Relaxed surfaces of C3Ta4Ga2 (P63/mmc)

Miller indices refer to the conventional cell with roughly a = 3.1 Å, c = 28.9 Å. A slab's termination, or an adsorbate's site, needn't be the most stable one. Unless it was free, the lattice is the bulk crystal's, which may come from another functional.

A (10-10) slab (24 C, 16 Ga and 32 Ta atoms), relaxed in r2SCAN:
72
Lattice="3.1237 0 0 0 28.8626 0 0 0 30.2296" pbc="T T F"
Ga 0 20.387 7.876
Ga 0 22.907 7.876
Ta 1.562 18.217 8.607
Ta 1.562 25.077 8.607
C 0 16.937 9.205
C 0 26.357 9.205
Ta 1.562 15.774 10.31
Ga 1.562 20.442 10.336
Ga 1.562 22.852 10.336
Ta 1.562 27.52 10.31
C 0 0.025 11.027
C 0 14.406 11.027
Ta 0 18.275 11.09
Ta 0 25.019 11.09
C 1.562 17.043 11.993
C 1.562 26.251 11.993
Ta 1.562 1.181 12.055
Ta 1.562 13.25 12.055
C 0 2.631 12.753
C 0 11.8 12.753
Ta 0 15.808 12.924
Ta 0 27.486 12.924
Ga 0 20.431 12.998
Ga 0 22.863 12.998
C 1.562 0.012 13.744
Ta 1.562 3.714 13.712
Ta 1.562 10.718 13.712
C 1.562 14.419 13.744
Ta 1.562 18.243 13.776
Ta 1.562 25.05 13.776
Ga 0 5.956 14.479
Ga 0 8.475 14.479
Ta 0 1.313 14.72
Ta 0 13.118 14.72
C 0 17.08 14.714
C 0 26.214 14.714
C 1.562 2.648 15.515
C 1.562 11.783 15.515
Ta 1.562 15.744 15.509
Ta 1.562 27.549 15.509
Ga 1.562 20.388 15.751
Ga 1.562 22.906 15.751
Ta 0 3.812 16.454
Ta 0 10.619 16.454
C 0 14.444 16.485
Ta 0 18.145 16.517
Ta 0 25.149 16.517
C 0 28.85 16.485
Ga 1.562 5.999 17.232
Ga 1.562 8.432 17.232
Ta 1.562 1.377 17.306
Ta 1.562 13.054 17.306
C 1.562 17.062 17.477
C 1.562 26.232 17.477
C 0 2.612 18.237
C 0 11.82 18.237
Ta 0 15.612 18.174
Ta 0 27.682 18.174
Ta 1.562 3.844 19.139
Ta 1.562 10.588 19.139
C 1.562 14.456 19.202
C 1.562 28.838 19.202
Ta 0 1.343 19.92
Ga 0 6.011 19.893
Ga 0 8.42 19.893
Ta 0 13.088 19.92
C 1.562 2.506 21.025
C 1.562 11.926 21.025
Ta 0 3.786 21.622
Ta 0 10.646 21.622
Ga 1.562 5.955 22.354
Ga 1.562 8.476 22.354

A (0001) slab (12 C, 8 Ga and 16 Ta atoms), relaxed in r2SCAN:
36
Lattice="3.1237 0 0 0 5.4104 0 0 0 41.3194" pbc="T T F"
Ga 3.117 1.546 7.332
Ga 3.117 3.993 7.318
Ta 3.117 0.051 9.613
Ta 1.555 2.759 9.598
C 1.555 0.938 10.794
C 3.117 3.654 10.808
Ta 3.117 1.848 12.078
Ta 1.555 4.555 12.082
C 3.117 0.046 13.413
C 1.555 2.75 13.412
Ta 1.555 0.947 14.751
Ta 3.117 3.653 14.753
C 3.116 1.85 16.037
C 1.555 4.554 16.037
Ta 3.116 0.046 17.22
Ta 1.554 2.751 17.22
Ga 1.553 0.946 19.408
Ga 3.116 3.651 19.407
Ga 1.549 0.946 21.852
Ga 3.111 3.651 21.851
Ta 3.11 0.046 24.039
Ta 1.548 2.751 24.039
C 3.11 1.849 25.222
C 1.548 4.555 25.222
Ta 1.548 0.948 26.506
Ta 3.11 3.652 26.508
C 3.109 0.045 27.847
C 1.548 2.751 27.846
Ta 3.109 1.85 29.177
Ta 1.547 4.553 29.181
C 1.547 0.949 30.451
C 3.109 3.643 30.465
Ta 1.547 2.756 31.646
Ta 3.109 0.054 31.661
Ga 1.547 1.288 33.941
Ga 1.548 4.252 33.927

A (10-12) slab (24 C, 16 Ga and 32 Ta atoms), relaxed in r2SCAN with the first 40 atoms held:
72
Lattice="3.1237 0 0 0 29.3653 0 0 0 29.5979" pbc="T T F"
Ta 0 29.018 11.943
C 0 10.279 12.1
C 1.562 15.597 12.18
Ta 1.562 26.223 12.337
Ga 0 4.23 12.801
Ta 1.562 8.946 12.768
Ta 0 14.17 12.83
Ta 0 23.628 12.768
C 1.562 0.748 13.066
Ga 0 6.631 13.251
C 1.562 12.689 13.47
C 0 27.372 13.47
Ga 0 18.747 13.688
C 1.562 24.63 13.873
Ta 0 11.208 14.109
Ga 0 21.148 14.138
Ta 0 1.75 14.171
Ta 1.562 16.432 14.171
Ta 1.562 28.52 14.602
C 1.562 9.781 14.759
C 0 15.099 14.839
Ta 0 25.725 14.996
Ta 0 8.447 15.427
Ta 1.562 23.13 15.427
Ga 1.562 3.732 15.46
Ta 1.562 13.671 15.489
C 0 0.25 15.725
Ga 1.562 6.133 15.91
C 0 12.191 16.128
C 1.562 26.873 16.128
Ga 1.562 18.248 16.346
C 0 24.131 16.532
Ta 1.562 1.251 16.83
Ta 1.562 10.71 16.768
Ta 0 15.934 16.83
Ga 1.562 20.649 16.797
Ta 0 28.022 17.261
C 0 9.282 17.418
C 1.562 14.6 17.498
Ta 1.562 25.226 17.655
Ta 0 24.65 7.731
C 1.562 25.785 8.513
Ga 0 19.572 8.616
Ga 0 22.081 8.852
Ta 1.562 17.331 9.04
C 0 15.965 9.412
Ta 0 26.748 9.821
Ta 1.562 24.124 10.104
Ta 1.562 14.624 10.295
C 0 13.13 10.755
C 1.562 28.001 10.752
Ga 1.562 19.27 11.096
C 0 25.157 11.223
Ga 1.562 21.684 11.445
Ta 0 16.956 11.502
Ta 1.562 11.809 11.576
Ta 0 13.071 18.022
Ta 1.562 7.923 18.096
Ga 0 3.195 18.153
C 1.562 29.087 18.374
Ga 0 5.61 18.502
C 1.562 11.75 18.843
C 0 26.244 18.846
Ta 0 10.255 19.303
Ta 0 0.755 19.494
Ta 1.562 27.497 19.776
C 1.562 8.915 20.186
Ta 0 7.549 20.558
Ga 1.562 2.799 20.746
Ga 1.562 5.307 20.981
C 0 28.46 21.085
Ta 1.562 0.229 21.867

A (10-11) slab (24 C, 16 Ga and 32 Ta atoms), relaxed in r2SCAN with the first 44 atoms held:
72
Lattice="3.1237 0 0 1.5619 28.9891 0 0 0 30.4076" pbc="T T F"
Ga 1.562 22.348 11.735
C 3.124 13.863 11.846
Ta 3.124 17.655 12.201
Ta 1.562 26.984 12.17
C 3.124 1.936 12.539
Ta 1.562 12.448 12.619
Ta 3.124 24.44 12.837
C 1.562 16.389 12.988
C 3.124 28.232 13.192
C 3.124 11.086 13.397
Ta 1.562 3.034 13.548
Ta 3.124 15.027 13.766
C 1.562 25.538 13.845
Ta 3.124 0.49 14.215
Ta 1.562 9.819 14.184
Ga 3.124 19.663 14.2
Ga 3.124 22.096 14.428
C 1.562 13.611 14.539
Ga 3.124 5.126 14.649
Ga 3.124 7.559 14.877
Ta 1.562 17.403 14.894
Ta 3.124 26.732 14.863
C 1.562 1.684 15.232
Ta 3.124 12.195 15.312
Ta 1.562 24.187 15.53
C 3.124 16.136 15.681
C 1.562 27.979 15.886
C 1.562 10.833 16.09
Ta 3.124 2.782 16.241
Ta 1.562 14.774 16.459
C 3.124 25.286 16.539
Ta 1.562 0.238 16.908
Ta 3.124 9.567 16.877
Ga 1.562 19.411 16.894
Ga 1.562 21.843 17.122
C 3.124 13.359 17.232
Ga 1.562 4.874 17.343
Ga 1.562 7.306 17.571
Ta 3.124 17.15 17.588
Ta 1.562 26.48 17.556
C 3.124 1.431 17.926
Ta 1.562 11.943 18.005
C 1.562 15.884 18.375
C 3.124 27.727 18.579
Ta 3.124 24.962 7.737
C 1.562 26.165 8.401
Ga 3.124 20.009 9.066
Ga 3.124 22.516 9.1
Ta 3.124 27.241 9.616
Ta 1.562 17.829 9.701
C 3.124 16.506 10.195
Ta 1.562 24.659 10.15
C 1.562 28.549 10.462
Ta 1.562 15.262 11.201
C 3.124 25.805 11.163
Ta 1.562 0.608 11.612
Ga 1.562 19.92 11.576
C 3.124 10.604 18.78
Ta 1.562 2.55 18.942
Ta 3.124 14.411 19.037
Ta 0 0.004 19.478
Ta 1.562 9.309 19.569
Ga 3.124 4.649 19.932
C 1.562 13.174 19.976
Ga 3.124 7.064 20.153
Ta 3.124 11.731 20.576
C 1.562 1.051 20.693
Ta 3.124 2.272 21.417
C 1.562 10.469 21.569
Ta 3.124 9.137 22.05
Ga 1.562 4.372 22.363
Ga 1.562 6.897 22.594

A (10-13) slab (24 C, 16 Ga and 32 Ta atoms), relaxed in r2SCAN with the first 41 atoms held:
72
Lattice="3.1237 0 0 1.5619 29.9819 0 0 0 29.9829" pbc="T T F"
Ta 3.124 13.227 11.881
Ta 3.124 28.096 12.315
C 1.562 11.696 12.387
Ta 1.562 25.277 12.459
Ta 3.124 22.654 12.658
Ta 3.124 10.164 12.893
Ga 3.124 17.71 13.142
C 1.562 8.685 13.414
Ta 1.562 15.362 13.418
C 1.562 29.088 13.531
Ga 1.562 2.597 13.576
C 3.124 26.321 13.689
Ga 3.124 20.062 13.803
C 1.562 23.554 13.848
Ta 3.124 7.297 13.961
C 3.124 13.975 13.965
Ga 1.562 4.949 14.237
Ta 1.562 12.495 14.485
Ta 1.562 0.005 14.72
Ta 1.562 27.364 14.919
C 3.124 10.964 14.991
Ta 3.124 24.545 15.063
Ta 1.562 21.922 15.263
Ta 1.562 9.432 15.498
Ga 1.562 16.978 15.746
C 3.124 7.952 16.018
Ta 3.124 14.63 16.022
C 3.124 28.355 16.135
Ga 3.124 1.865 16.18
C 1.562 25.588 16.294
Ga 1.562 19.33 16.407
C 3.124 22.821 16.452
Ta 1.562 6.565 16.565
C 1.562 13.242 16.569
Ga 3.124 4.217 16.841
Ta 3.124 11.763 17.09
Ta 1.562 29.255 17.324
Ta 3.124 26.632 17.524
C 1.562 10.231 17.596
Ta 1.562 23.813 17.668
Ta 3.124 8.7 18.102
Ta 3.124 24.175 7.712
Ga 3.124 21.633 8.454
C 1.562 25.209 8.614
Ta 3.124 26.051 10.008
Ta 1.562 23.434 10.081
Ga 1.562 18.307 10.671
Ta 3.124 16.041 10.979
C 1.562 27.205 11.037
Ga 1.562 20.788 11.062
C 1.562 14.634 11.192
C 3.124 24.327 11.266
Ga 3.124 16.1 18.314
C 1.562 7.23 18.626
Ta 1.562 13.812 18.63
C 1.562 27.595 18.727
Ga 1.562 1.089 18.818
C 3.124 24.721 18.943
Ta 3.124 5.804 19.17
C 3.124 12.493 19.273
Ga 1.562 3.463 19.372
Ta 1.562 10.916 19.579
Ta 3.124 28.521 19.933
Ta 1.562 25.886 19.984
C 3.124 9.528 20.271
Ta 1.562 8.008 20.592
C 3.124 6.591 21.346
Ga 3.124 0.457 21.37
C 3.124 26.728 21.371
Ta 1.562 5.199 21.59
Ga 3.124 2.933 21.823
Ta 1.562 27.787 22.255

A (10-15) slab (30 C, 20 Ga and 40 Ta atoms), relaxed in r2SCAN with the first 31 atoms held:
90
Lattice="3.1237 0 0 1.5619 31.8748 0 0 0 26.8522" pbc="T T F"
C 3.124 9.929 11.35
Ga 3.124 6.109 11.551
Ta 1.562 8.471 11.662
C 1.562 25.675 11.758
C 3.124 28.431 12.054
C 1.562 31.187 12.349
Ta 3.124 16.516 12.445
Ga 1.562 18.878 12.556
C 1.562 15.058 12.757
Ta 1.562 23.834 12.887
Ga 1.562 2.749 12.964
Ta 3.124 13.513 13.029
Ta 3.124 26.455 13.119
C 1.562 11.92 13.278
Ta 1.562 29.259 13.438
Ta 3.124 10.326 13.527
Ga 1.562 21.09 13.593
Ta 1.562 0.005 13.67
C 1.562 8.781 13.799
Ga 1.562 4.961 14.001
Ta 3.124 7.323 14.112
C 3.124 24.527 14.207
C 1.562 27.283 14.503
C 3.124 30.039 14.799
Ta 1.562 15.368 14.894
Ga 3.124 17.73 15.005
C 3.124 13.91 15.207
Ta 3.124 22.687 15.337
Ga 3.124 1.601 15.414
Ta 1.562 12.365 15.479
Ta 1.562 25.307 15.569
C 3.124 1.515 7.58
C 1.562 17.297 7.745
Ta 3.124 18.71 7.748
Ga 1.562 21.003 7.821
Ta 1.562 26.212 8.024
C 1.562 14.216 8.326
Ta 3.124 15.763 8.253
Ta 3.124 28.817 8.342
Ta 1.562 31.575 8.542
Ta 1.562 2.251 8.628
Ga 1.562 23.371 8.738
C 1.562 11.127 8.794
Ta 3.124 12.719 8.764
Ga 1.562 5.024 8.871
Ga 1.562 7.463 8.97
Ta 3.124 9.734 9.225
C 3.124 26.832 9.269
C 1.562 29.56 9.575
C 1.562 0.456 9.848
Ta 1.562 17.699 10.023
Ga 3.124 20.046 10.188
C 3.124 16.19 10.305
Ta 3.124 24.967 10.438
Ta 1.562 14.666 10.619
Ga 3.124 3.738 10.703
Ta 1.562 27.614 10.664
C 3.124 13.075 10.821
Ta 3.124 30.352 10.961
Ta 1.562 11.466 11.103
Ga 3.124 22.292 11.117
Ta 3.124 1.127 11.217
C 3.124 10.762 15.742
Ga 3.124 20.1 15.796
Ta 1.562 9.174 15.941
Ta 3.124 28.123 15.885
Ta 1.562 30.78 16.105
C 3.124 7.652 16.252
Ga 3.124 3.815 16.377
Ta 1.562 6.146 16.535
C 1.562 23.362 16.681
C 3.124 26.128 16.951
Ta 3.124 14.096 17.338
C 1.562 28.912 17.256
Ga 1.562 16.344 17.611
Ga 1.562 18.769 17.564
Ga 1.562 0.496 17.805
Ta 3.124 11.114 17.804
C 1.562 12.704 17.773
Ta 1.562 21.561 17.848
C 1.562 9.619 18.237
Ta 3.124 8.075 18.307
Ta 3.124 24.191 18.273
Ta 1.562 26.826 18.27
Ta 3.124 29.489 18.498
Ga 1.562 2.845 18.745
Ta 3.124 5.133 18.815
C 1.562 6.545 18.815
C 3.124 22.183 18.936
C 1.562 25.11 19.274

A (10-17) slab (30 C, 20 Ga and 40 Ta atoms), relaxed in r2SCAN with the first 30 atoms held:
90
Lattice="3.1237 0 0 1.5619 34.5202 0 0 0 26.0366" pbc="T T F"
Ta 1.562 10.366 11.015
Ga 3.124 22.024 11.115
Ta 1.562 33.66 11.199
C 3.124 28.866 11.29
Ga 1.562 4.517 11.492
Ta 1.562 1.7 11.801
C 1.562 31.552 11.974
Ta 3.124 26.884 12.146
Ga 3.124 24.067 12.455
Ta 1.562 29.445 12.748
C 3.124 34.238 12.657
Ga 1.562 6.56 12.832
Ta 3.124 18.218 12.932
C 1.562 16.731 13.034
Ta 3.124 11.937 13.125
C 1.562 13.55 13.105
Ta 3.124 15.163 13.084
C 1.562 10.37 13.175
Ta 3.124 8.882 13.277
Ga 1.562 20.54 13.377
Ta 3.124 32.176 13.461
C 1.562 27.382 13.552
Ga 3.124 3.033 13.754
Ta 3.124 0.216 14.063
C 3.124 30.068 14.236
Ta 1.562 25.4 14.408
Ga 1.562 22.583 14.717
C 1.562 32.754 14.919
Ta 3.124 27.961 15.01
Ga 3.124 5.076 15.094
C 1.562 34.368 7.548
Ta 3.124 29.928 7.714
Ga 3.124 27.252 7.774
C 1.562 2.669 8.239
Ga 1.562 9.698 8.304
Ta 1.562 32.532 8.314
C 1.562 19.636 8.377
C 1.562 16.517 8.523
C 1.562 13.402 8.559
Ta 3.124 21.036 8.558
Ta 1.562 0.609 8.662
Ta 3.124 14.979 8.744
Ta 3.124 18.054 8.671
Ta 3.124 11.956 8.783
Ga 1.562 23.29 8.984
C 1.562 30.345 9.033
Ta 3.124 3.166 9.387
C 3.124 33.046 9.715
Ga 3.124 5.879 9.81
Ta 1.562 28.336 9.905
Ga 1.562 25.534 10.124
Ga 3.124 8.228 10.303
C 3.124 1.249 10.376
Ta 3.124 30.925 10.488
Ta 1.562 19.72 10.687
C 3.124 15.039 10.834
C 3.124 18.196 10.77
C 3.124 11.869 10.916
Ta 1.562 13.412 10.881
Ta 1.562 16.643 10.858
Ta 1.562 16.69 15.181
Ta 1.562 13.668 15.327
C 3.124 15.206 15.291
C 3.124 8.898 15.439
Ta 1.562 10.45 15.352
C 3.124 12.048 15.375
Ta 1.562 7.375 15.519
Ta 1.562 30.657 15.716
Ga 3.124 18.886 15.853
C 3.124 25.837 15.851
Ga 1.562 1.526 16.122
Ta 3.124 33.24 16.317
Ga 3.124 21.224 16.491
C 1.562 28.571 16.505
Ta 3.124 23.902 16.894
Ga 1.562 3.795 17.219
Ta 1.562 26.428 17.247
C 3.124 31.214 17.195
Ta 3.124 15.128 17.426
Ta 3.124 9.036 17.537
Ta 3.124 12.107 17.467
Ta 3.124 6.053 17.647
C 1.562 10.571 17.689
C 1.562 13.684 17.652
C 1.562 7.453 17.829
Ta 3.124 29.12 17.824
Ga 1.562 17.391 17.87
C 1.562 24.538 18.006
Ga 1.562 34.313 18.441
Ta 1.562 31.65 18.524

A (1 0 -1 10) slab (36 C, 24 Ga and 48 Ta atoms), relaxed in r2SCAN:
108
Lattice="3.1237 0 0 0 39.5585 0 0 0 26.4478" pbc="T T F"
Ga 1.562 28.822 7.262
C 0 0.468 7.57
C 1.562 13.026 7.736
Ta 0 11.611 7.753
Ta 1.562 31.433 7.758
Ta 0 38.01 8.101
Ta 0 14.579 8.228
C 1.562 16.104 8.272
C 0 35.901 8.39
Ga 0 24.462 8.463
Ta 0 17.592 8.704
C 1.562 19.184 8.704
Ta 1.562 0.903 8.77
Ga 0 7.486 8.754
Ta 0 33.869 8.837
Ta 0 20.525 9.126
C 0 31.601 9.125
Ga 0 26.828 9.2
C 1.562 38.408 9.482
Ta 1.562 9.64 9.584
Ga 1.562 22.725 9.632
Ta 0 29.464 9.607
Ga 1.562 3.445 9.755
C 0 11.127 9.784
Ta 1.562 36.202 9.949
Ta 1.562 12.66 10.045
C 0 14.263 10.292
C 1.562 34.05 10.326
Ga 1.562 5.747 10.538
Ta 1.562 15.817 10.61
Ta 1.562 31.886 10.669
C 0 17.344 10.802
Ta 1.562 18.846 10.988
Ta 0 38.623 10.989
C 1.562 29.692 11.066
Ga 0 1.71 11.192
Ga 1.562 24.706 11.277
Ta 1.562 27.553 11.513
C 0 36.56 11.515
Ta 0 7.783 11.582
C 1.562 9.275 11.723
Ga 0 21.024 11.814
Ta 0 34.363 11.901
Ta 0 10.812 11.951
C 1.562 12.38 12.258
C 0 32.179 12.275
Ta 0 13.959 12.502
Ta 0 29.972 12.593
Ga 0 3.672 12.712
C 1.562 15.519 12.765
Ta 0 16.999 12.944
C 0 27.801 12.988
Ta 1.562 36.782 13.019
Ga 1.562 39.523 13.181
Ga 0 22.945 13.267
Ta 0 25.686 13.429
Ta 1.562 5.91 13.504
C 1.562 34.666 13.46
C 0 7.39 13.682
Ga 1.562 19.237 13.736
Ta 1.562 8.95 13.946
Ta 1.562 32.495 13.855
C 0 10.528 14.19
C 1.562 30.288 14.173
Ta 1.562 12.096 14.496
Ta 1.562 28.105 14.547
Ga 1.562 1.885 14.634
C 0 13.634 14.725
Ta 1.562 15.126 14.865
C 1.562 25.907 14.933
Ta 0 34.914 14.935
Ga 0 37.761 15.171
Ga 1.562 21.199 15.255
C 0 32.776 15.381
Ta 0 4.062 15.46
Ta 1.562 23.844 15.459
C 1.562 5.564 15.646
Ta 0 7.092 15.838
Ta 0 30.581 15.779
Ga 0 17.162 15.909
C 0 28.417 16.122
C 1.562 8.645 16.156
Ta 0 10.249 16.403
Ta 0 26.265 16.499
C 1.562 11.782 16.663
Ga 0 19.463 16.693
Ga 0 0.183 16.816
Ta 1.562 33.004 16.841
Ta 0 13.268 16.863
C 0 24.059 16.966
Ga 1.562 35.639 17.248
Ta 1.562 2.384 17.322
C 1.562 30.866 17.322
Ta 1.562 28.598 17.611
C 0 3.724 17.744
Ta 1.562 5.317 17.744
Ga 1.562 15.423 17.694
Ta 0 22.006 17.678
Ga 1.562 38.006 17.984
C 1.562 26.566 18.058
C 0 6.804 18.176
Ta 1.562 8.33 18.22
Ta 1.562 24.457 18.346
C 0 9.882 18.712
Ta 1.562 11.298 18.695
Ta 0 31.034 18.69
C 1.562 22.441 18.878
Ga 0 33.645 19.186

A (10-18) slab (30 C, 20 Ga and 40 Ta atoms), relaxed in r2SCAN with the first 36 atoms held:
90
Lattice="3.1237 0 0 0 36.0751 0 0 0 25.5811" pbc="T T F"
Ta 0 8.499 10.808
C 1.562 9.99 10.799
Ta 0 11.558 10.847
Ta 0 26.537 10.808
Ga 0 2.632 10.917
C 1.562 13.169 10.928
Ga 0 23.706 10.939
C 1.562 31.207 10.928
Ta 0 14.78 11.009
Ta 0 17.839 11.048
Ta 0 35.876 11.048
C 1.562 16.348 11.057
Ga 1.562 20.128 11.638
Ta 1.562 29.055 11.569
C 0 33.844 11.779
C 1.562 26.946 12.241
Ga 0 4.587 12.382
Ta 0 31.736 12.452
Ta 1.562 6.876 12.972
C 0 8.367 12.963
Ta 1.562 9.935 13.011
Ta 1.562 24.914 12.972
Ga 1.562 1.009 13.081
C 0 11.546 13.092
Ga 1.562 22.083 13.104
C 0 29.584 13.092
Ta 1.562 13.157 13.173
C 0 14.725 13.222
Ta 1.562 16.216 13.213
Ta 1.562 34.254 13.213
Ta 0 27.432 13.733
Ga 0 18.506 13.802
C 1.562 32.221 13.943
C 0 25.323 14.406
Ga 1.562 2.964 14.547
Ta 1.562 30.113 14.616
C 0 0.793 7.503
C 1.562 30.099 8.031
Ga 0 7.992 8.081
Ta 0 34.928 8.279
C 0 11.681 8.538
Ta 1.562 1.399 8.626
Ta 1.562 10.222 8.673
C 0 14.796 8.693
C 0 17.928 8.744
Ga 1.562 25.429 8.75
Ta 1.562 28.252 8.69
Ta 1.562 13.245 8.824
C 0 32.9 8.795
Ta 1.562 16.326 8.936
Ta 1.562 19.317 9.017
Ga 1.562 4.067 9.214
Ta 0 30.793 9.239
Ga 0 21.546 9.617
C 1.562 35.494 9.601
Ga 1.562 6.36 9.996
C 0 28.603 10.07
Ta 1.562 33.29 10.3
Ta 0 5.236 15.114
C 1.562 6.763 15.132
Ta 0 8.318 15.139
Ta 0 23.309 15.129
Ga 0 20.556 15.211
C 1.562 9.915 15.265
Ta 0 11.541 15.32
C 1.562 27.969 15.258
Ga 0 35.458 15.322
C 1.562 13.083 15.379
Ta 0 14.577 15.361
Ta 0 32.639 15.372
Ta 1.562 25.849 15.905
C 0 30.563 16.113
Ga 1.562 16.81 16.159
Ga 0 1.558 16.595
C 1.562 23.757 16.613
Ta 0 28.326 16.701
Ga 1.562 19.119 17.111
Ta 1.562 3.787 17.156
Ta 1.562 6.771 17.234
Ta 1.562 21.753 17.257
C 0 5.174 17.427
Ta 1.562 9.846 17.354
C 0 26.327 17.402
C 0 8.297 17.48
Ta 1.562 12.868 17.506
Ta 1.562 30.889 17.457
C 0 11.411 17.64
Ga 1.562 33.561 17.582
Ta 0 24.342 17.949
Ga 0 15.105 18.051
